Relaxed point defects in BaTiP2O8 (C2/m)

Each is one defect in a periodic cell, named by the atoms that it adds and removes. Nearby atoms may have rearranged, and its site needn't be the most stable one. Unless it was free, the lattice is the bulk crystal's, which may come from another functional.

One interstitial Ag atom (AgBa4O32P8Ti4, net moment 1 μB), relaxed in r2SCAN with the lattice free:
49
Lattice="-8.4188 -5.2413 -0.0347 -8.9581 -10.4826 7.6508 8.4188 15.7239 0.0347" pbc="T T T"
Ba 0.292 10.481 0.088
O -2.646 -0.002 0.706
O -6.931 -2.669 0.757
O -2.659 5.239 0.802
O 1.487 7.907 0.792
P -3.185 -0.002 2.13
P -7.422 -2.622 2.194
P -3.195 5.239 2.217
P 0.997 7.86 2.229
O -4.062 -1.261 2.349
O -4.062 1.257 2.349
O -8.298 -6.611 2.439
O -4.089 -3.993 2.414
O -8.298 -3.875 2.439
O 0.131 3.881 2.44
O -4.089 3.989 2.414
O 0.131 6.598 2.44
O -6.285 -2.605 3.221
O -2.081 -0.002 3.196
O -2.111 5.239 3.306
O 2.134 7.843 3.255
Ti -8.715 -5.243 3.795
Ti -4.465 -2.599 3.757
Ti -4.465 2.596 3.757
Ti -0.244 5.239 3.828
O -11.072 -7.869 4.318
O -6.887 -5.243 4.354
O -6.881 -0.002 4.434
O -2.653 2.625 4.353
O -9.094 -6.601 5.191
O -4.874 -3.994 5.193
O -9.094 -3.886 5.191
O -4.838 -1.257 5.158
O -4.838 1.254 5.158
O -4.874 3.99 5.193
O -0.695 3.884 5.258
O -0.695 6.595 5.258
P -9.979 -7.849 5.397
P -5.79 -5.243 5.411
P -5.696 -0.002 5.405
P -1.56 2.604 5.432
Ag -11.302 -10.484 5.901
O -10.544 -7.85 6.806
O -6.288 -5.243 6.838
O -2.125 2.605 6.84
O -6.129 -0.002 6.866
Ba -8.968 -5.243 7.642
Ba -4.784 -2.534 7.651
Ba -4.784 2.53 7.651
